Relaxed surfaces of Ti8O13 (R-3)

Miller indices refer to the conventional cell with roughly a = 7.7 Å, c = 14.0 Å. A slab's termination, or an adsorbate's site, needn't be the most stable one. Unless it was free, the lattice is the bulk crystal's, which may come from another functional.

A (11-23) slab with H2O added as an adsorbate (H2O79Ti48), relaxed in r2SCAN+U with the first 42 atoms held:
129
Lattice="13.0699 0 0 -4.7821 12.831 0 0 0 23.1509" pbc="T T F"
O -0.909 12.677 6.106
O 5.661 12.792 6.149
O 6.466 1.33 6.334
O 2.58 2.435 6.291
O -0.12 1.181 6.356
O 9.236 2.48 6.486
Ti 4.357 1.793 6.565
Ti 10.975 1.77 6.693
O -1.143 3.409 6.661
O 5.32 3.569 6.759
O 1.026 4.772 6.833
Ti 0.89 2.758 6.861
Ti 7.484 2.793 6.921
O 7.499 4.82 6.883
O 3.966 6.293 6.917
O 10.422 6.343 6.862
O -1.118 9.877 7.196
O 5.393 9.914 7.201
Ti -0.904 5.277 7.337
Ti 5.583 5.253 7.327
Ti 2.002 6.309 7.327
Ti 8.56 6.357 7.31
O -0.06 7.265 7.419
O 6.459 7.261 7.413
Ti -2.031 8.174 7.394
Ti 4.497 8.201 7.395
O 2.483 8.422 7.466
O 9.008 8.478 7.491
Ti 0.743 9.293 7.593
Ti 7.287 9.33 7.602
Ti -0.971 11.893 7.621
Ti 5.516 11.898 7.651
Ti 0.277 0.239 8.024
Ti 6.722 0.264 8.006
O 0.968 11.269 7.966
O 7.456 11.307 7.969
O -2.789 12.224 8.224
O 3.734 12.247 8.199
O 4.681 0.835 8.293
O 11.157 0.968 8.341
O 0.892 2.124 8.569
O 7.415 2.131 8.596
O 5.609 5.163 9.117
O -0.913 5.163 9.152
O 1.785 6.529 9.299
O 8.313 6.554 9.288
O 4.553 7.904 9.337
O -1.988 7.902 9.35
Ti -0.296 7.078 9.549
Ti 6.251 7.096 9.537
O 0.604 8.926 9.561
O 7.118 8.946 9.563
Ti 2.658 8.368 9.68
Ti 9.193 8.384 9.682
O 5.715 11.795 9.913
O -3.738 10.278 10.012
O 2.822 10.266 10.001
O -0.805 11.763 9.983
Ti 0.875 10.819 10.082
Ti 7.403 10.843 10.083
O 13.065 0.004 10.332
Ti -2.761 11.898 10.269
Ti 3.759 11.904 10.254
O 1.757 12.825 10.336
Ti 4.526 0.911 10.374
Ti 11.052 0.94 10.426
Ti 0.883 2.007 10.577
Ti 7.41 1.999 10.608
O 5.475 2.556 10.645
O 12.018 2.559 10.674
O 2.566 1.039 10.765
O 9.099 1.052 10.779
Ti 5.621 4.446 11.021
Ti -0.895 4.461 11.031
O 1.171 3.894 11.12
O 7.693 3.892 11.133
Ti 2.074 5.741 11.179
Ti 8.589 5.748 11.163
O 3.755 4.938 11.418
O 10.275 4.915 11.359
O -0.015 6.277 11.421
O 6.516 6.277 11.395
O 2.664 7.673 11.558
O 9.205 7.666 11.555
O 0.902 10.691 12.101
O 7.421 10.716 12.099
O 3.646 11.873 12.35
O -2.893 11.872 12.353
O 4.542 0.595 12.461
O 11.069 0.604 12.483
O 0.811 1.527 12.693
O 7.353 1.535 12.717
Ti 1.489 12.585 12.65
Ti 8.03 12.595 12.659
Ti 2.742 0.961 13.005
Ti 9.273 0.969 13.048
Ti 1.012 3.518 13.079
Ti 7.551 3.534 13.094
O -0.722 4.341 13.218
O 5.818 4.363 13.208
Ti 10.339 4.668 13.314
O 1.814 5.552 13.313
O 8.356 5.557 13.291
O 2.888 2.889 13.448
Ti 3.797 4.684 13.421
Ti -0.239 6.508 13.406
Ti 6.287 6.53 13.374
Ti 2.655 7.566 13.372
Ti 9.2 7.569 13.371
O 9.424 2.919 13.507
O -2.127 6.489 13.836
O 4.422 6.537 13.829
Ti 0.85 10.079 13.798
Ti 7.385 10.085 13.795
O 0.73 8.079 13.886
O 7.272 8.084 13.874
O 2.879 9.449 14.02
O 9.416 9.456 14.014
Ti -2.662 11.084 14.01
Ti 3.869 11.071 14
O -0.947 10.424 14.23
O 5.587 10.417 14.224
O 1.815 11.652 14.336
O 8.35 11.654 14.341
O 2.593 0.089 14.534
O 9.117 0.069 14.547
H 3.615 3.188 15.613
O 3.758 4.143 15.646
H 4.527 4.293 16.204

A (11-23) slab with H2O added as an adsorbate (H2O79Ti48), relaxed in r2SCAN+U with the first 42 atoms held:
129
Lattice="13.0699 0 0 -4.7821 12.831 0 0 0 23.1509" pbc="T T F"
O -0.909 12.677 6.106
O 5.661 12.792 6.149
O 6.466 1.33 6.334
O 2.58 2.435 6.291
O -0.12 1.181 6.356
O 9.236 2.48 6.486
Ti 4.357 1.793 6.565
Ti 10.975 1.77 6.693
O -1.143 3.409 6.661
O 5.32 3.569 6.759
O 1.026 4.772 6.833
Ti 0.89 2.758 6.861
Ti 7.484 2.793 6.921
O 7.499 4.82 6.883
O 3.966 6.293 6.917
O 10.422 6.343 6.862
O -1.118 9.877 7.196
O 5.393 9.914 7.201
Ti -0.904 5.277 7.337
Ti 5.583 5.253 7.327
Ti 2.002 6.309 7.327
Ti 8.56 6.357 7.31
O -0.06 7.265 7.419
O 6.459 7.261 7.413
Ti -2.031 8.174 7.394
Ti 4.497 8.201 7.395
O 2.483 8.422 7.466
O 9.008 8.478 7.491
Ti 0.743 9.293 7.593
Ti 7.287 9.33 7.602
Ti -0.971 11.893 7.621
Ti 5.516 11.898 7.651
Ti 0.277 0.239 8.024
Ti 6.722 0.264 8.006
O 0.968 11.269 7.966
O 7.456 11.307 7.969
O -2.789 12.224 8.224
O 3.734 12.247 8.199
O 4.681 0.835 8.293
O 11.157 0.968 8.341
O 0.892 2.124 8.569
O 7.415 2.131 8.596
O 5.62 5.161 9.114
O -0.924 5.163 9.155
O 1.781 6.531 9.294
O 8.317 6.548 9.294
O 4.555 7.896 9.336
O -1.99 7.907 9.351
Ti -0.301 7.079 9.543
Ti 6.257 7.093 9.543
O 0.605 8.926 9.56
O 7.118 8.944 9.563
Ti 2.661 8.367 9.68
Ti 9.191 8.383 9.682
O 5.715 11.793 9.912
O -3.738 10.279 10.014
O 2.821 10.263 10.001
O -0.808 11.764 9.985
Ti 0.872 10.819 10.081
Ti 7.404 10.842 10.083
O 13.065 0.006 10.335
Ti -2.763 11.902 10.27
Ti 3.76 11.899 10.252
O 1.756 12.821 10.335
Ti 4.52 0.91 10.375
Ti 11.055 0.942 10.426
Ti 0.883 2.012 10.581
Ti 7.408 1.991 10.605
O 5.478 2.552 10.641
O 12.013 2.558 10.677
O 2.563 1.043 10.765
O 9.099 1.045 10.783
Ti 5.635 4.445 11.006
Ti -0.911 4.465 11.044
O 1.163 3.895 11.135
O 7.698 3.888 11.119
Ti 2.051 5.748 11.17
Ti 8.612 5.735 11.174
O 3.753 4.933 11.351
O 10.273 4.903 11.433
O -0.017 6.286 11.413
O 6.518 6.269 11.402
O 2.673 7.665 11.558
O 9.202 7.664 11.554
O 0.9 10.689 12.101
O 7.418 10.712 12.097
O 3.646 11.866 12.349
O -2.899 11.871 12.353
O 4.533 0.6 12.466
O 11.072 0.596 12.482
O 0.823 1.535 12.707
O 7.337 1.519 12.703
Ti 1.478 12.58 12.651
Ti 8.034 12.593 12.659
Ti 2.744 0.968 13.035
Ti 9.267 0.951 13.027
Ti 1.009 3.528 13.101
Ti 7.545 3.512 13.074
O 5.807 4.33 13.182
O -0.715 4.373 13.225
Ti 3.799 4.658 13.305
O 1.829 5.547 13.296
O 8.339 5.547 13.319
Ti 10.341 4.671 13.438
Ti -0.252 6.522 13.393
Ti 6.295 6.505 13.386
Ti 2.669 7.555 13.374
Ti 9.187 7.567 13.367
O 2.892 2.914 13.499
O 9.404 2.878 13.486
O -2.125 6.532 13.834
O 4.415 6.479 13.836
Ti 0.851 10.07 13.796
Ti 7.38 10.079 13.791
O 0.743 8.072 13.887
O 7.258 8.078 13.874
O 2.886 9.442 14.022
O 9.407 9.447 14.022
Ti -2.665 11.07 14.003
Ti 3.867 11.066 14.001
O -0.95 10.406 14.217
O 5.587 10.415 14.227
O 1.812 11.643 14.334
O 8.349 11.649 14.338
O 2.59 0.066 14.537
O 9.116 0.067 14.546
H 10.013 3.294 15.708
O 10.44 4.158 15.653
H 10.05 4.711 16.336

A (11-23) slab with H2O added as an adsorbate (H2O79Ti48), relaxed in r2SCAN+U with the first 42 atoms held:
129
Lattice="13.0699 0 0 -4.7821 12.831 0 0 0 23.1509" pbc="T T F"
O -0.909 12.677 6.106
O 5.661 12.792 6.149
O 6.466 1.33 6.334
O 2.58 2.435 6.291
O -0.12 1.181 6.356
O 9.236 2.48 6.486
Ti 4.357 1.793 6.565
Ti 10.975 1.77 6.693
O -1.143 3.409 6.661
O 5.32 3.569 6.759
O 1.026 4.772 6.833
Ti 0.89 2.758 6.861
Ti 7.484 2.793 6.921
O 7.499 4.82 6.883
O 3.966 6.293 6.917
O 10.422 6.343 6.862
O -1.118 9.877 7.196
O 5.393 9.914 7.201
Ti -0.904 5.277 7.337
Ti 5.583 5.253 7.327
Ti 2.002 6.309 7.327
Ti 8.56 6.357 7.31
O -0.06 7.265 7.419
O 6.459 7.261 7.413
Ti -2.031 8.174 7.394
Ti 4.497 8.201 7.395
O 2.483 8.422 7.466
O 9.008 8.478 7.491
Ti 0.743 9.293 7.593
Ti 7.287 9.33 7.602
Ti -0.971 11.893 7.621
Ti 5.516 11.898 7.651
Ti 0.277 0.239 8.024
Ti 6.722 0.264 8.006
O 0.968 11.269 7.966
O 7.456 11.307 7.969
O -2.789 12.224 8.224
O 3.734 12.247 8.199
O 4.681 0.835 8.293
O 11.157 0.968 8.341
O 0.892 2.124 8.569
O 7.415 2.131 8.596
O -0.925 5.164 9.149
O 5.608 5.163 9.117
O 1.778 6.517 9.299
O 8.304 6.554 9.29
O 4.551 7.909 9.338
O -1.994 7.912 9.351
Ti -0.304 7.073 9.541
Ti 6.244 7.099 9.535
O 0.605 8.922 9.56
O 7.112 8.949 9.562
Ti 2.652 8.352 9.683
Ti 9.186 8.378 9.68
O 5.717 11.797 9.915
O -3.742 10.274 10.018
O 2.826 10.258 10.002
O -0.802 11.748 9.969
Ti 0.879 10.811 10.076
Ti 7.403 10.845 10.088
Ti -2.761 11.889 10.253
Ti 3.76 11.899 10.251
O 1.76 12.823 10.327
O 0.005 0.011 10.36
Ti 4.531 0.9 10.362
Ti 11.057 0.947 10.423
Ti 0.911 2.036 10.599
Ti 7.41 2 10.607
O 12.006 2.561 10.643
O 5.469 2.549 10.652
O 2.576 1.004 10.753
O 9.099 1.052 10.788
Ti -0.915 4.436 11.049
Ti 5.611 4.445 11.014
O 7.674 3.893 11.14
O 1.129 3.844 11.242
Ti 1.999 5.712 11.197
Ti 8.573 5.753 11.168
O 3.707 4.866 11.389
O 10.257 4.95 11.363
O -0.022 6.294 11.411
O 6.484 6.278 11.395
O 2.664 7.636 11.55
O 9.172 7.678 11.559
O 0.902 10.685 12.099
O 7.41 10.738 12.103
O 3.635 11.872 12.349
O 4.55 0.566 12.441
O -2.871 11.858 12.357
O 11.076 0.631 12.491
Ti 1.511 12.572 12.646
O 7.341 1.534 12.715
O 0.898 1.573 12.717
Ti 8.018 12.625 12.666
Ti 2.749 0.808 12.968
Ti 9.265 0.986 13.046
Ti 7.52 3.531 13.104
O -0.784 4.421 13.172
O 5.789 4.365 13.202
Ti 10.312 4.679 13.32
Ti 3.79 4.765 13.338
O 1.8 5.58 13.308
O 8.304 5.567 13.295
Ti 0.997 3.526 13.367
Ti -0.295 6.507 13.387
Ti 6.295 6.526 13.378
Ti 2.626 7.575 13.366
Ti 9.161 7.564 13.373
O 9.396 2.926 13.507
O 3.098 2.815 13.717
O -2.182 6.514 13.849
O 4.397 6.528 13.832
Ti 0.851 10.064 13.79
Ti 7.363 10.101 13.795
O 0.711 8.079 13.862
O 7.238 8.1 13.869
O 2.869 9.449 14.018
O 9.391 9.438 14.035
Ti -2.668 11.028 14.025
Ti 3.853 11.081 14.006
O -0.961 10.382 14.22
O 5.575 10.432 14.228
O 1.812 11.647 14.335
O 8.347 11.656 14.333
O 2.611 0.02 14.531
O 9.107 0.081 14.539
H 2.885 2.684 14.661
O 1.127 3.435 15.254
H 0.457 3.54 15.928

A (11-23) slab with H2O added as an adsorbate (H2O79Ti48), relaxed in r2SCAN+U with the first 42 atoms held:
129
Lattice="13.0699 0 0 -4.7821 12.831 0 0 0 23.1509" pbc="T T F"
O -0.909 12.677 6.106
O 5.661 12.792 6.149
O 6.466 1.33 6.334
O 2.58 2.435 6.291
O -0.12 1.181 6.356
O 9.236 2.48 6.486
Ti 4.357 1.793 6.565
Ti 10.975 1.77 6.693
O -1.143 3.409 6.661
O 5.32 3.569 6.759
O 1.026 4.772 6.833
Ti 0.89 2.758 6.861
Ti 7.484 2.793 6.921
O 7.499 4.82 6.883
O 3.966 6.293 6.917
O 10.422 6.343 6.862
O -1.118 9.877 7.196
O 5.393 9.914 7.201
Ti -0.904 5.277 7.337
Ti 5.583 5.253 7.327
Ti 2.002 6.309 7.327
Ti 8.56 6.357 7.31
O -0.06 7.265 7.419
O 6.459 7.261 7.413
Ti -2.031 8.174 7.394
Ti 4.497 8.201 7.395
O 2.483 8.422 7.466
O 9.008 8.478 7.491
Ti 0.743 9.293 7.593
Ti 7.287 9.33 7.602
Ti -0.971 11.893 7.621
Ti 5.516 11.898 7.651
Ti 0.277 0.239 8.024
Ti 6.722 0.264 8.006
O 0.968 11.269 7.966
O 7.456 11.307 7.969
O -2.789 12.224 8.224
O 3.734 12.247 8.199
O 4.681 0.835 8.293
O 11.157 0.968 8.341
O 0.892 2.124 8.569
O 7.415 2.131 8.596
O 5.608 5.161 9.116
O -0.915 5.163 9.152
O 1.778 6.533 9.297
O 8.305 6.545 9.295
O 4.55 7.902 9.336
O -1.993 7.911 9.353
Ti -0.306 7.08 9.545
Ti 6.25 7.092 9.542
O 0.6 8.926 9.56
O 7.115 8.943 9.563
Ti 2.656 8.367 9.679
Ti 9.184 8.37 9.692
O 5.718 11.789 9.909
O -3.737 10.274 10.015
O 2.819 10.264 10
O -0.807 11.764 9.985
Ti 0.872 10.818 10.079
Ti 7.406 10.835 10.083
O -0.001 0.004 10.331
Ti -2.762 11.896 10.269
Ti 3.761 11.897 10.251
O 1.759 12.825 10.344
Ti 4.524 0.915 10.372
Ti 11.064 0.932 10.416
Ti 0.89 2.011 10.58
Ti 7.419 2.016 10.605
O 5.466 2.558 10.625
O 12.017 2.556 10.674
O 2.566 1.042 10.766
O 9.109 1.037 10.775
Ti 5.624 4.437 11.014
Ti -0.911 4.457 11.032
O 1.161 3.896 11.136
O 7.66 3.872 11.191
Ti 8.556 5.728 11.191
Ti 2.04 5.757 11.178
O 10.263 4.924 11.342
O 3.746 4.962 11.37
O -0.034 6.285 11.42
O 6.5 6.285 11.41
O 2.653 7.679 11.563
O 9.179 7.655 11.566
O 0.894 10.692 12.1
O 7.414 10.706 12.101
O 3.649 11.865 12.348
O -2.901 11.871 12.354
O 4.539 0.613 12.471
O 11.087 0.577 12.471
Ti 1.477 12.59 12.63
O 0.823 1.535 12.704
O 7.354 1.531 12.68
Ti 8.049 12.585 12.656
Ti 2.741 0.975 13.035
Ti 9.293 0.98 12.981
Ti 0.995 3.527 13.1
Ti 7.492 3.471 13.223
O -0.737 4.35 13.215
O 5.782 4.36 13.2
Ti 3.773 4.681 13.32
Ti 10.311 4.661 13.296
O 8.33 5.532 13.318
O 1.799 5.559 13.303
O 9.462 2.885 13.421
Ti -0.266 6.519 13.401
Ti 6.268 6.514 13.394
Ti 2.647 7.577 13.378
Ti 9.171 7.557 13.38
O 2.884 2.923 13.506
O -2.148 6.487 13.83
O 4.386 6.5 13.849
Ti 0.843 10.086 13.797
Ti 7.366 10.087 13.798
O 0.721 8.085 13.885
O 7.238 8.089 13.874
O 9.402 9.447 14.016
O 2.873 9.473 14.022
Ti -2.674 11.068 14.006
Ti 3.849 11.105 14.012
O -0.955 10.418 14.225
O 5.575 10.471 14.239
O 1.797 11.677 14.334
O 8.352 11.651 14.339
O 2.591 0.075 14.535
O 9.046 0.154 14.537
H 7.965 1.809 15.299
O 7.376 2.589 15.327
H 6.513 2.223 15.55

A (11-23) slab with NH3 added as an adsorbate (H3NO78Ti48), relaxed in r2SCAN+U with the first 42 atoms held:
130
Lattice="13.0699 0 0 -4.7821 12.831 0 0 0 23.1509" pbc="T T F"
O -0.909 12.677 6.106
O 5.661 12.792 6.149
O 6.466 1.33 6.334
O 2.58 2.435 6.291
O -0.12 1.181 6.356
O 9.236 2.48 6.486
Ti 4.357 1.793 6.565
Ti 10.975 1.77 6.693
O -1.143 3.409 6.661
O 5.32 3.569 6.759
O 1.026 4.772 6.833
Ti 0.89 2.758 6.861
Ti 7.484 2.793 6.921
O 7.499 4.82 6.883
O 3.966 6.293 6.917
O 10.422 6.343 6.862
O -1.118 9.877 7.196
O 5.393 9.914 7.201
Ti -0.904 5.277 7.337
Ti 5.583 5.253 7.327
Ti 2.002 6.309 7.327
Ti 8.56 6.357 7.31
O -0.06 7.265 7.419
O 6.459 7.261 7.413
Ti -2.031 8.174 7.394
Ti 4.497 8.201 7.395
O 2.483 8.422 7.466
O 9.008 8.478 7.491
Ti 0.743 9.293 7.593
Ti 7.287 9.33 7.602
Ti -0.971 11.893 7.621
Ti 5.516 11.898 7.651
Ti 0.277 0.239 8.024
Ti 6.722 0.264 8.006
O 0.968 11.269 7.966
O 7.456 11.307 7.969
O -2.789 12.224 8.224
O 3.734 12.247 8.199
O 4.681 0.835 8.293
O 11.157 0.968 8.341
O 0.892 2.124 8.569
O 7.415 2.131 8.596
O 5.609 5.162 9.117
O -0.912 5.163 9.152
O 1.787 6.527 9.299
O 8.314 6.553 9.287
O -1.987 7.901 9.35
O 4.554 7.905 9.337
Ti -0.294 7.077 9.55
Ti 6.251 7.094 9.536
O 0.604 8.926 9.561
O 7.118 8.945 9.562
Ti 2.658 8.368 9.678
Ti 9.194 8.384 9.682
O 5.714 11.795 9.913
O -3.738 10.278 10.011
O 2.822 10.266 10.001
O -0.806 11.762 9.983
Ti 0.874 10.819 10.082
Ti 7.403 10.841 10.081
O 13.064 0.003 10.332
Ti -2.761 11.898 10.268
Ti 3.758 11.904 10.253
O 1.757 12.825 10.337
Ti 4.525 0.911 10.375
Ti 11.052 0.94 10.426
Ti 0.883 2.006 10.577
Ti 7.409 1.999 10.608
O 5.474 2.555 10.648
O 12.018 2.558 10.674
O 2.565 1.038 10.763
O 9.099 1.052 10.781
Ti 5.618 4.447 11.024
Ti -0.892 4.461 11.031
O 1.172 3.896 11.115
O 7.693 3.891 11.134
Ti 2.083 5.74 11.181
Ti 8.591 5.745 11.161
O 3.758 4.939 11.424
O 10.278 4.913 11.356
O -0.014 6.278 11.423
O 6.518 6.275 11.392
O 2.663 7.675 11.554
O 9.208 7.664 11.555
O 0.902 10.692 12.102
O 7.419 10.713 12.097
O -2.897 11.865 12.349
O 3.644 11.874 12.35
O 4.541 0.592 12.463
O 11.068 0.602 12.483
O 0.808 1.522 12.692
O 7.353 1.536 12.718
Ti 1.489 12.586 12.651
Ti 8.029 12.591 12.657
Ti 2.742 0.961 13.01
Ti 9.273 0.968 13.047
Ti 1.016 3.511 13.072
Ti 7.553 3.536 13.095
O -0.719 4.337 13.217
O 5.821 4.366 13.213
Ti 10.342 4.664 13.311
O 1.815 5.552 13.325
O 8.361 5.554 13.288
O 2.883 2.884 13.446
Ti -0.236 6.507 13.404
Ti 6.281 6.537 13.367
Ti 2.655 7.571 13.366
Ti 9.203 7.563 13.371
O 9.426 2.917 13.508
Ti 3.802 4.67 13.452
O -2.124 6.485 13.839
O 4.423 6.553 13.82
Ti 0.85 10.078 13.798
Ti 7.383 10.081 13.793
O 0.729 8.078 13.893
O 7.275 8.083 13.874
O 2.878 9.449 14.027
O 9.418 9.45 14.015
Ti -2.664 11.076 14.004
Ti 3.868 11.071 14
O -0.948 10.42 14.228
O 5.586 10.413 14.223
O 8.349 11.648 14.339
O 1.815 11.653 14.337
O 2.589 0.08 14.531
O 9.119 0.067 14.547
N 3.92 4.281 15.708
H 3.907 3.275 15.844
H 4.775 4.641 16.117
H 3.152 4.665 16.249

A (11-23) slab with NH3 added as an adsorbate (H3NO78Ti48), relaxed in r2SCAN+U with the first 42 atoms held:
130
Lattice="13.0699 0 0 -4.7821 12.831 0 0 0 23.1509" pbc="T T F"
O -0.909 12.677 6.106
O 5.661 12.792 6.149
O 6.466 1.33 6.334
O 2.58 2.435 6.291
O -0.12 1.181 6.356
O 9.236 2.48 6.486
Ti 4.357 1.793 6.565
Ti 10.975 1.77 6.693
O -1.143 3.409 6.661
O 5.32 3.569 6.759
O 1.026 4.772 6.833
Ti 0.89 2.758 6.861
Ti 7.484 2.793 6.921
O 7.499 4.82 6.883
O 3.966 6.293 6.917
O 10.422 6.343 6.862
O -1.118 9.877 7.196
O 5.393 9.914 7.201
Ti -0.904 5.277 7.337
Ti 5.583 5.253 7.327
Ti 2.002 6.309 7.327
Ti 8.56 6.357 7.31
O -0.06 7.265 7.419
O 6.459 7.261 7.413
Ti -2.031 8.174 7.394
Ti 4.497 8.201 7.395
O 2.483 8.422 7.466
O 9.008 8.478 7.491
Ti 0.743 9.293 7.593
Ti 7.287 9.33 7.602
Ti -0.971 11.893 7.621
Ti 5.516 11.898 7.651
Ti 0.277 0.239 8.024
Ti 6.722 0.264 8.006
O 0.968 11.269 7.966
O 7.456 11.307 7.969
O -2.789 12.224 8.224
O 3.734 12.247 8.199
O 4.681 0.835 8.293
O 11.157 0.968 8.341
O 0.892 2.124 8.569
O 7.415 2.131 8.596
O 5.617 5.162 9.113
O -0.925 5.163 9.151
O 1.774 6.522 9.3
O 8.307 6.555 9.29
O 4.549 7.909 9.338
O -1.993 7.908 9.351
Ti -0.304 7.075 9.546
Ti 6.245 7.099 9.537
O 0.601 8.923 9.56
O 7.114 8.946 9.562
Ti 2.65 8.352 9.689
Ti 9.189 8.382 9.682
O 5.715 11.794 9.913
O -3.74 10.278 10.01
O 2.823 10.258 10.002
O -0.803 11.757 9.98
Ti 0.876 10.812 10.081
Ti 7.403 10.84 10.08
O -0.001 0.007 10.344
Ti -2.759 11.896 10.267
Ti 3.759 11.896 10.251
O 1.76 12.821 10.334
Ti 4.53 0.903 10.368
Ti 11.056 0.94 10.423
Ti 0.898 2.029 10.586
Ti 7.415 1.996 10.607
O 5.477 2.55 10.642
O 12.005 2.561 10.658
O 2.575 1.027 10.767
O 9.101 1.047 10.784
Ti -0.908 4.444 11.036
Ti 5.621 4.441 11.006
O 7.688 3.89 11.136
O 1.135 3.872 11.185
Ti 2.017 5.726 11.194
Ti 8.573 5.756 11.168
O 3.74 4.941 11.333
O 10.266 4.948 11.367
O -0.033 6.289 11.425
O 6.497 6.278 11.399
O 2.645 7.653 11.565
O 9.184 7.676 11.561
O 0.899 10.683 12.102
O 7.411 10.707 12.095
O -2.896 11.859 12.348
O 3.641 11.868 12.35
O 4.551 0.58 12.457
O 11.076 0.61 12.488
Ti 1.498 12.574 12.648
Ti 8.028 12.593 12.639
O 0.831 1.527 12.689
O 7.351 1.529 12.715
Ti 2.762 0.975 12.985
Ti 9.269 0.968 13.045
Ti 7.532 3.525 13.098
Ti 0.952 3.473 13.242
O 5.795 4.343 13.18
O -0.756 4.371 13.211
Ti 3.775 4.652 13.282
Ti 10.305 4.683 13.316
O 1.801 5.525 13.322
O 8.324 5.557 13.297
O 2.927 2.887 13.436
Ti -0.271 6.513 13.403
Ti 6.266 6.517 13.382
Ti 2.643 7.547 13.38
Ti 9.173 7.575 13.376
O 9.415 2.921 13.511
O 4.391 6.476 13.833
Ti 0.842 10.073 13.797
Ti 7.374 10.087 13.792
O -2.157 6.503 13.852
O 0.715 8.074 13.892
O 7.245 8.084 13.871
O 2.876 9.438 14.017
O 9.396 9.464 14.025
Ti -2.674 11.091 14.007
Ti 3.859 11.064 14
O -0.957 10.438 14.226
O 5.581 10.42 14.232
O 1.817 11.643 14.336
O 8.336 11.673 14.335
O 2.552 0.112 14.526
O 9.118 0.069 14.542
H 1.293 1.843 15.395
N 0.668 2.65 15.354
H -0.269 2.275 15.465
H 0.855 3.225 16.168

A (11-23) slab with NH3 added as an adsorbate (H3NO78Ti48), relaxed in r2SCAN+U with the first 42 atoms held:
130
Lattice="13.0699 0 0 -4.7821 12.831 0 0 0 23.1509" pbc="T T F"
O -0.909 12.677 6.106
O 5.661 12.792 6.149
O 6.466 1.33 6.334
O 2.58 2.435 6.291
O -0.12 1.181 6.356
O 9.236 2.48 6.486
Ti 4.357 1.793 6.565
Ti 10.975 1.77 6.693
O -1.143 3.409 6.661
O 5.32 3.569 6.759
O 1.026 4.772 6.833
Ti 0.89 2.758 6.861
Ti 7.484 2.793 6.921
O 7.499 4.82 6.883
O 3.966 6.293 6.917
O 10.422 6.343 6.862
O -1.118 9.877 7.196
O 5.393 9.914 7.201
Ti -0.904 5.277 7.337
Ti 5.583 5.253 7.327
Ti 2.002 6.309 7.327
Ti 8.56 6.357 7.31
O -0.06 7.265 7.419
O 6.459 7.261 7.413
Ti -2.031 8.174 7.394
Ti 4.497 8.201 7.395
O 2.483 8.422 7.466
O 9.008 8.478 7.491
Ti 0.743 9.293 7.593
Ti 7.287 9.33 7.602
Ti -0.971 11.893 7.621
Ti 5.516 11.898 7.651
Ti 0.277 0.239 8.024
Ti 6.722 0.264 8.006
O 0.968 11.269 7.966
O 7.456 11.307 7.969
O -2.789 12.224 8.224
O 3.734 12.247 8.199
O 4.681 0.835 8.293
O 11.157 0.968 8.341
O 0.892 2.124 8.569
O 7.415 2.131 8.596
O 5.609 5.162 9.114
O -0.916 5.163 9.151
O 1.776 6.532 9.296
O 8.305 6.545 9.293
O 4.55 7.903 9.336
O -1.993 7.91 9.353
Ti -0.307 7.08 9.544
Ti 6.249 7.093 9.539
O 0.6 8.926 9.559
O 7.115 8.943 9.562
Ti 2.656 8.366 9.679
Ti 9.184 8.369 9.69
O 5.717 11.788 9.908
O -3.737 10.273 10.013
O 2.819 10.263 9.999
O -0.806 11.762 9.985
Ti 0.872 10.817 10.079
Ti 7.407 10.836 10.081
O -0.001 0.002 10.333
Ti -2.76 11.894 10.268
Ti 3.76 11.897 10.251
O 1.759 12.825 10.346
Ti 4.527 0.913 10.373
Ti 11.06 0.93 10.42
Ti 0.89 2.007 10.579
Ti 7.423 2.016 10.612
O 5.464 2.557 10.626
O 12.018 2.553 10.674
O 2.567 1.038 10.768
O 9.108 1.033 10.782
Ti 5.624 4.434 11.009
Ti -0.911 4.453 11.028
O 1.162 3.893 11.133
O 7.658 3.869 11.183
Ti 8.554 5.724 11.187
Ti 2.037 5.754 11.174
O 10.262 4.919 11.337
O 3.745 4.963 11.362
O -0.035 6.281 11.418
O 6.501 6.287 11.405
O 2.649 7.676 11.562
O 9.182 7.651 11.563
O 0.893 10.686 12.1
O 7.418 10.704 12.098
O 3.647 11.857 12.345
O -2.899 11.867 12.354
O 4.54 0.609 12.473
O 11.086 0.58 12.475
Ti 1.479 12.583 12.634
O 0.824 1.531 12.705
O 7.356 1.522 12.704
Ti 8.045 12.583 12.657
Ti 2.742 0.97 13.033
Ti 9.288 0.971 13.001
Ti 0.996 3.522 13.096
Ti 7.49 3.476 13.242
O -0.738 4.343 13.212
O 5.776 4.369 13.177
Ti 3.769 4.68 13.31
Ti 10.313 4.653 13.287
O 8.332 5.533 13.315
O 1.796 5.554 13.301
O 9.456 2.888 13.443
Ti -0.267 6.515 13.4
Ti 6.261 6.514 13.383
Ti 9.173 7.549 13.376
Ti 2.642 7.572 13.377
O 2.886 2.921 13.504
O -2.149 6.477 13.834
Ti 0.843 10.082 13.797
Ti 7.372 10.076 13.791
O 4.382 6.5 13.85
O 0.716 8.079 13.886
O 7.242 8.077 13.874
O 9.403 9.44 14.013
O 2.867 9.46 14.026
Ti -2.675 11.065 14.003
Ti 3.858 11.087 14.002
O -0.957 10.416 14.228
O 5.579 10.437 14.228
O 8.351 11.643 14.339
O 1.801 11.667 14.334
O 2.589 0.073 14.535
O 9.082 0.106 14.537
H 7.776 1.862 15.415
N 7.188 2.696 15.365
H 6.235 2.37 15.496
H 7.417 3.272 16.167
